Relaxed crystal structures

Sr4BiI5 (C2/m), relaxed in r2SCAN+rVV10:
{"group": "C2/m", "cell": {"a": 20.584, "b": 4.78, "c": 9.294, "beta": 106.03}, "sites": [["Sr", "4i", 0.1651, 0, 0.1063], ["Sr", "4i", 0.4955, 0, 0.7559], ["Bi", "2a", 0, 0, 0], ["I", "2c", 0, 0, 0.5], ["I", "4i", 0.3322, 0, 0.1509], ["I", "4i", 0.3278, 0, 0.6485]]}
